Relaxed structures from a DFT study of acetic acid adsorbed on W(110), with half a layer of O in threefold hollows (2×1)

They can include metastable forms and reference structures, such as a clean host or a free molecule. Learned potentials proposed many of the starting structures, and made any amorphous part.

A slab (C2H4O10W64), relaxed in r2SCAN+rVV10 with the first 32 atoms held:
80
Lattice="10.9511 0 0 -3.6504 10.3248 0 0 0 29" pbc="T T F"
W 0.913 1.291 5
W 3.65 1.291 5
W 6.388 1.291 5
W 9.126 1.291 5
W 0 3.872 5
W 2.738 3.872 5
W 5.476 3.872 5
W 8.213 3.872 5
W -0.913 6.453 5
W 1.825 6.453 5
W 4.563 6.453 5
W 7.301 6.453 5
W -1.825 9.034 5
W 0.913 9.034 5
W 3.65 9.034 5
W 6.388 9.034 5
W 0 0 7.235
W 2.738 0 7.235
W 5.476 0 7.235
W 8.213 0 7.235
W -0.913 2.581 7.235
W 1.825 2.581 7.235
W 4.563 2.581 7.235
W 7.301 2.581 7.235
W -1.825 5.162 7.235
W 0.913 5.162 7.235
W 3.65 5.162 7.235
W 6.388 5.162 7.235
W -2.738 7.744 7.235
W 0 7.744 7.235
W 2.738 7.744 7.235
W 5.476 7.744 7.235
W 0.902 1.302 9.498
W 3.629 1.298 9.46
W 6.378 1.297 9.495
W 9.109 1.302 9.459
W -0.019 3.893 9.51
W 2.72 3.883 9.46
W 5.463 3.874 9.496
W 8.195 3.885 9.468
W -0.915 6.465 9.505
W 1.809 6.464 9.461
W 4.562 6.456 9.499
W 7.289 6.458 9.47
W -1.833 9.047 9.491
W 3.64 9.042 9.499
W 6.367 9.047 9.451
W 0.898 9.051 9.458
W 8.121 7.872 11.62
W 5.375 0.082 11.664
W 10.854 0.086 11.666
W 7.302 2.54 11.703
W 1.834 2.56 11.716
W 4.46 2.663 11.656
W 9.937 2.667 11.668
W 0.928 5.142 11.721
W 6.396 5.147 11.739
W 9.029 5.202 11.714
W 3.552 5.256 11.663
W 0.013 7.72 11.708
W 5.49 7.723 11.71
W 2.645 7.824 11.663
W -0.899 10.303 11.717
W 4.583 10.297 11.714
O 1.336 0.908 12.863
O 6.813 0.896 12.855
O 5.893 3.448 12.865
O 0.43 3.485 12.873
O -0.43 6.081 12.941
O 4.983 6.074 12.879
O -1.391 8.639 12.864
O 4.079 8.65 12.862
O 7.865 5.352 13.558
H -1.105 6.17 14.33
C 8.029 5.809 14.723
O -1.764 6.214 15.115
H 6.311 6.816 15.348
H 6.216 5.072 15.513
C 6.879 5.927 15.642
H 7.212 6.036 16.67

A slab (C2H4O10W64), relaxed in r2SCAN+rVV10 with the first 32 atoms held:
80
Lattice="10.9511 0 0 -3.6504 10.3248 0 0 0 29" pbc="T T F"
W 0.913 1.291 5
W 3.65 1.291 5
W 6.388 1.291 5
W 9.126 1.291 5
W 0 3.872 5
W 2.738 3.872 5
W 5.476 3.872 5
W 8.213 3.872 5
W -0.913 6.453 5
W 1.825 6.453 5
W 4.563 6.453 5
W 7.301 6.453 5
W -1.825 9.034 5
W 0.913 9.034 5
W 3.65 9.034 5
W 6.388 9.034 5
W 0 0 7.235
W 2.738 0 7.235
W 5.476 0 7.235
W 8.213 0 7.235
W -0.913 2.581 7.235
W 1.825 2.581 7.235
W 4.563 2.581 7.235
W 7.301 2.581 7.235
W -1.825 5.162 7.235
W 0.913 5.162 7.235
W 3.65 5.162 7.235
W 6.388 5.162 7.235
W -2.738 7.744 7.235
W 0 7.744 7.235
W 2.738 7.744 7.235
W 5.476 7.744 7.235
W 9.114 1.312 9.44
W 8.182 3.875 9.436
W 7.282 6.463 9.447
W 0.907 1.292 9.495
W 3.637 1.296 9.462
W 6.376 1.303 9.491
W -0.018 3.869 9.475
W 2.709 3.887 9.478
W 5.447 3.893 9.5
W -0.916 6.455 9.504
W 1.806 6.465 9.509
W 4.541 6.474 9.523
W -1.817 9.029 9.505
W 0.903 9.031 9.48
W 6.381 9.049 9.453
W 3.667 9.072 9.459
W 10.868 0.082 11.648
W 9.937 2.668 11.628
W 9.006 5.222 11.623
W 5.403 0.066 11.665
W 1.824 2.536 11.708
W 7.307 2.563 11.701
W 4.451 2.683 11.664
W 0.873 5.113 11.745
W 6.375 5.14 11.701
W 5.511 7.726 11.707
W 8.126 7.818 11.653
W 2.691 7.892 11.705
W -0.879 10.285 11.73
W 4.595 10.318 11.675
W 3.533 5.189 11.763
W 0.042 7.729 11.84
O 1.344 0.89 12.849
O 6.818 0.915 12.841
O 0.412 3.417 12.868
O 5.897 3.483 12.858
O -0.633 5.963 12.883
O 5.027 6.082 12.884
O -1.447 8.663 12.885
O 4.226 8.751 12.881
O 2.196 5.621 13.356
C 2.258 7.026 13.684
O 0.905 7.536 13.889
H 0.361 6.889 14.381
H 4.045 6.843 14.843
C 3.027 7.204 14.958
H 3.054 8.26 15.224
H 2.538 6.636 15.758

A slab (C2H4O10W64), relaxed in r2SCAN+rVV10 with the first 32 atoms held:
80
Lattice="10.9511 0 0 -3.6504 10.3248 0 0 0 29" pbc="T T F"
W 0.913 1.291 5
W 3.65 1.291 5
W 6.388 1.291 5
W 9.126 1.291 5
W 0 3.872 5
W 2.738 3.872 5
W 5.476 3.872 5
W 8.213 3.872 5
W -0.913 6.453 5
W 1.825 6.453 5
W 4.563 6.453 5
W 7.301 6.453 5
W -1.825 9.034 5
W 0.913 9.034 5
W 3.65 9.034 5
W 6.388 9.034 5
W 0 0 7.235
W 2.738 0 7.235
W 5.476 0 7.235
W 8.213 0 7.235
W -0.913 2.581 7.235
W 1.825 2.581 7.235
W 4.563 2.581 7.235
W 7.301 2.581 7.235
W -1.825 5.162 7.235
W 0.913 5.162 7.235
W 3.65 5.162 7.235
W 6.388 5.162 7.235
W -2.738 7.744 7.235
W 0 7.744 7.235
W 2.738 7.744 7.235
W 5.476 7.744 7.235
W 0.893 1.312 9.51
W 3.633 1.302 9.46
W 6.376 1.293 9.496
W 9.108 1.304 9.468
W -0.003 3.884 9.505
W 2.721 3.883 9.461
W 5.475 3.875 9.5
W 8.201 3.877 9.47
W -0.92 6.466 9.491
W 1.811 6.47 9.458
W 4.553 6.461 9.498
W 7.28 6.466 9.451
W -1.836 9.046 9.498
W 0.891 9.042 9.46
W 3.641 9.041 9.495
W 6.371 9.046 9.459
W 9.034 5.291 11.621
W 5.373 0.083 11.656
W 10.85 0.086 11.668
W 1.841 2.561 11.721
W 7.309 2.566 11.739
W 9.942 2.621 11.714
W 4.465 2.674 11.663
W 0.926 5.139 11.709
W 6.403 5.142 11.711
W 3.558 5.243 11.663
W 0.014 7.722 11.717
W 5.496 7.715 11.714
W 2.637 7.825 11.664
W 8.116 7.829 11.666
W -0.903 10.303 11.716
W 4.564 10.284 11.703
O 1.343 0.903 12.873
O 6.806 0.867 12.865
O 0.483 3.5 12.941
O 5.895 3.493 12.879
O -0.478 6.058 12.864
O 4.992 6.069 12.862
O 4.075 8.64 12.855
O -1.402 8.652 12.863
O 8.777 2.771 13.556
H -0.191 3.579 14.331
C 8.943 3.216 14.725
O -0.849 3.616 15.119
H 7.246 4.238 15.385
H 7.115 2.49 15.49
C 7.794 3.326 15.647
H 8.129 3.394 16.678

A slab (C2H4O10W64), relaxed in r2SCAN+rVV10 with the first 32 atoms held:
80
Lattice="10.9511 0 0 -3.6504 10.3248 0 0 0 29" pbc="T T F"
W 0.913 1.291 5
W 3.65 1.291 5
W 6.388 1.291 5
W 9.126 1.291 5
W 0 3.872 5
W 2.738 3.872 5
W 5.476 3.872 5
W 8.213 3.872 5
W -0.913 6.453 5
W 1.825 6.453 5
W 4.563 6.453 5
W 7.301 6.453 5
W -1.825 9.034 5
W 0.913 9.034 5
W 3.65 9.034 5
W 6.388 9.034 5
W 0 0 7.235
W 2.738 0 7.235
W 5.476 0 7.235
W 8.213 0 7.235
W -0.913 2.581 7.235
W 1.825 2.581 7.235
W 4.563 2.581 7.235
W 7.301 2.581 7.235
W -1.825 5.162 7.235
W 0.913 5.162 7.235
W 3.65 5.162 7.235
W 6.388 5.162 7.235
W -2.738 7.744 7.235
W 0 7.744 7.235
W 2.738 7.744 7.235
W 5.476 7.744 7.235
W 0.893 1.312 9.51
W 3.633 1.302 9.46
W 6.376 1.293 9.496
W 9.108 1.304 9.468
W -0.003 3.884 9.506
W 2.721 3.883 9.461
W 5.475 3.875 9.499
W 8.201 3.877 9.47
W -0.92 6.466 9.49
W 1.811 6.47 9.458
W 4.553 6.461 9.498
W 7.28 6.466 9.451
W -1.836 9.045 9.498
W 0.891 9.042 9.46
W 3.641 9.041 9.495
W 6.371 9.046 9.459
W 9.034 5.291 11.62
W 5.372 0.083 11.656
W 10.849 0.086 11.668
W 1.841 2.561 11.721
W 7.309 2.566 11.739
W 9.942 2.621 11.714
W 4.465 2.675 11.663
W 0.926 5.139 11.708
W 6.403 5.142 11.71
W 3.558 5.243 11.663
W 0.014 7.722 11.716
W 5.496 7.716 11.713
W 2.637 7.825 11.664
W 8.116 7.829 11.666
W -0.904 10.303 11.716
W 4.564 10.284 11.703
O 1.343 0.903 12.873
O 6.805 0.867 12.865
O 0.483 3.5 12.941
O 5.895 3.493 12.879
O -0.479 6.058 12.864
O 4.992 6.069 12.862
O 4.075 8.64 12.855
O -1.402 8.652 12.863
O 8.776 2.773 13.557
H -0.192 3.589 14.329
C 8.939 3.233 14.721
O -0.852 3.634 15.114
H 7.247 4.272 15.36
H 7.105 2.526 15.489
C 7.789 3.36 15.637
H 8.12 3.442 16.669

A slab (O8W64), relaxed in r2SCAN+rVV10 with the first 32 atoms held:
72
Lattice="10.9511 0 0 -3.6504 10.3248 0 0 0 25" pbc="T T F"
W 0.913 1.291 5
W 3.65 1.291 5
W 6.388 1.291 5
W 9.126 1.291 5
W 0 3.872 5
W 2.738 3.872 5
W 5.476 3.872 5
W 8.213 3.872 5
W -0.913 6.453 5
W 1.825 6.453 5
W 4.563 6.453 5
W 7.301 6.453 5
W -1.825 9.034 5
W 0.913 9.034 5
W 3.65 9.034 5
W 6.388 9.034 5
W 0 0 7.235
W 2.738 0 7.235
W 5.476 0 7.235
W 8.213 0 7.235
W -0.913 2.581 7.235
W 1.825 2.581 7.235
W 4.563 2.581 7.235
W 7.301 2.581 7.235
W -1.825 5.162 7.235
W 0.913 5.162 7.235
W 3.65 5.162 7.235
W 6.388 5.162 7.235
W -2.738 7.744 7.235
W 0 7.744 7.235
W 2.738 7.744 7.235
W 5.476 7.744 7.235
W 0.903 1.3 9.499
W 3.632 1.302 9.461
W 6.379 1.301 9.499
W 9.108 1.302 9.461
W -0.009 3.882 9.499
W 2.72 3.883 9.461
W 5.466 3.882 9.499
W 8.195 3.883 9.461
W -0.922 6.463 9.499
W 1.807 6.465 9.461
W 4.553 6.463 9.499
W 7.283 6.464 9.461
W -1.835 9.044 9.499
W 0.895 9.046 9.461
W 3.641 9.044 9.499
W 6.37 9.046 9.461
W 5.377 0.084 11.663
W 10.853 0.084 11.664
W 1.841 2.557 11.717
W 7.316 2.557 11.717
W 4.465 2.665 11.663
W 9.94 2.664 11.662
W 0.929 5.138 11.716
W 6.404 5.138 11.717
W 3.552 5.246 11.662
W 9.028 5.247 11.663
W 0.016 7.72 11.717
W 5.492 7.72 11.716
W 2.64 7.827 11.663
W 8.115 7.826 11.663
W -0.897 10.301 11.717
W 4.579 10.301 11.717
O 1.333 0.909 12.856
O 6.81 0.908 12.856
O 0.422 3.49 12.855
O 5.896 3.49 12.856
O -0.491 6.071 12.855
O 4.985 6.071 12.855
O -1.403 8.652 12.856
O 4.072 8.652 12.856

A slab (C2H4O10W64), relaxed in rev-vdW-DF2 with the first 32 atoms held:
80
Lattice="10.9873 0 0 -3.6624 10.3589 0 0 0 29.0957" pbc="T T F"
W 0.916 1.295 5.017
W 3.662 1.295 5.017
W 6.409 1.295 5.017
W 9.156 1.295 5.017
W 0 3.885 5.017
W 2.747 3.885 5.017
W 5.494 3.885 5.017
W 8.24 3.885 5.017
W -0.916 6.474 5.017
W 1.831 6.474 5.017
W 4.578 6.474 5.017
W 7.325 6.474 5.017
W -1.831 9.064 5.017
W 0.916 9.064 5.017
W 3.662 9.064 5.017
W 6.409 9.064 5.017
W 0 0 7.259
W 2.747 0 7.259
W 5.494 0 7.259
W 8.24 0 7.259
W -0.916 2.59 7.259
W 1.831 2.59 7.259
W 4.578 2.59 7.259
W 7.325 2.59 7.259
W -1.831 5.179 7.259
W 0.916 5.179 7.259
W 3.662 5.179 7.259
W 6.409 5.179 7.259
W -2.747 7.77 7.259
W 0 7.77 7.259
W 2.747 7.77 7.259
W 5.494 7.77 7.259
W 0.903 1.307 9.528
W 3.64 1.305 9.488
W 6.399 1.301 9.524
W 9.138 1.308 9.489
W -0.021 3.907 9.54
W 2.728 3.898 9.488
W 5.481 3.888 9.526
W 8.221 3.899 9.496
W -0.919 6.486 9.533
W 1.814 6.487 9.489
W 4.577 6.477 9.529
W 7.312 6.481 9.499
W -1.839 9.078 9.518
W 0.901 9.083 9.486
W 3.652 9.072 9.528
W 6.388 9.079 9.48
W 5.387 0.088 11.701
W 10.884 0.094 11.704
W 1.834 2.572 11.748
W 7.319 2.553 11.736
W 4.468 2.676 11.693
W 9.965 2.682 11.707
W 9.057 5.227 11.745
W 3.557 5.278 11.7
W 0.007 7.75 11.74
W 5.504 7.752 11.743
W 2.648 7.857 11.7
W 8.145 7.905 11.657
W -0.908 10.341 11.747
W 4.592 10.335 11.746
W 0.927 5.162 11.753
W 6.408 5.167 11.772
O 1.343 0.914 12.907
O 6.837 0.904 12.9
O 0.434 3.499 12.918
O 5.907 3.465 12.908
O 4.995 6.098 12.922
O -1.393 8.672 12.908
O 4.095 8.682 12.906
O -0.423 6.105 12.983
O 7.892 5.374 13.592
H -1.087 6.15 14.386
C 8.064 5.792 14.78
O -1.75 6.172 15.184
H 6.225 5.059 15.547
H 6.361 6.821 15.457
C 6.913 5.899 15.708
H 7.253 5.955 16.747

A slab (C2H4O10W64), relaxed in vdW-DF2 with the first 32 atoms held:
80
Lattice="11.2424 0 0 -3.7475 10.5994 0 0 0 29.7714" pbc="T T F"
W 0.937 1.325 5.133
W 3.747 1.325 5.133
W 6.558 1.325 5.133
W 9.369 1.325 5.133
W 0 3.975 5.133
W 2.811 3.975 5.133
W 5.622 3.975 5.133
W 8.431 3.975 5.133
W -0.937 6.625 5.133
W 1.873 6.625 5.133
W 4.684 6.625 5.133
W 7.495 6.625 5.133
W -1.874 9.274 5.133
W 0.937 9.274 5.133
W 3.747 9.274 5.133
W 6.558 9.274 5.133
W 0 0 7.428
W 2.811 0 7.428
W 5.622 0 7.428
W 8.431 0 7.428
W -0.937 2.65 7.428
W 1.873 2.65 7.428
W 4.684 2.65 7.428
W 7.495 2.65 7.428
W -1.874 5.299 7.428
W 0.937 5.299 7.428
W 3.747 5.299 7.428
W 6.558 5.299 7.428
W -2.811 7.95 7.428
W 0 7.95 7.428
W 2.811 7.95 7.428
W 5.622 7.95 7.428
W 3.725 1.339 9.71
W 6.551 1.334 9.749
W 9.349 1.336 9.71
W 2.79 3.986 9.709
W 8.419 3.993 9.722
W 1.856 6.639 9.707
W 7.489 6.633 9.72
W -1.88 9.289 9.748
W 0.921 9.297 9.702
W 6.538 9.287 9.705
W 0.924 1.336 9.754
W -0.022 3.997 9.765
W 5.615 3.982 9.751
W -0.941 6.636 9.762
W 4.683 6.631 9.75
W 3.74 9.283 9.752
W 8.324 8.059 11.948
W 5.501 0.089 11.97
W 11.127 0.089 11.978
W 1.889 2.619 12.029
W 7.508 2.602 12.014
W 4.552 2.726 11.972
W 10.183 2.734 11.976
W 0.966 5.27 12.02
W 6.552 5.258 12.009
W 3.613 5.393 11.97
W 0.033 7.93 12.006
W 5.655 7.916 12.022
W 2.705 8.042 11.967
W -0.914 10.57 12.026
W 4.716 10.562 12.025
W 9.226 5.35 12.067
O 1.371 0.919 13.188
O 6.996 0.911 13.179
O 0.435 3.571 13.195
O 6.048 3.552 13.172
O 5.124 6.212 13.183
O -0.382 6.275 13.241
O -1.422 8.862 13.185
O 4.192 8.866 13.184
O 8.405 5.244 14.213
H -0.857 6.303 14.832
C 8.687 5.639 15.372
O -1.407 6.22 15.676
H 6.897 6.227 16.338
H 7.236 4.503 16.439
C 7.693 5.491 16.49
H 8.161 5.658 17.456
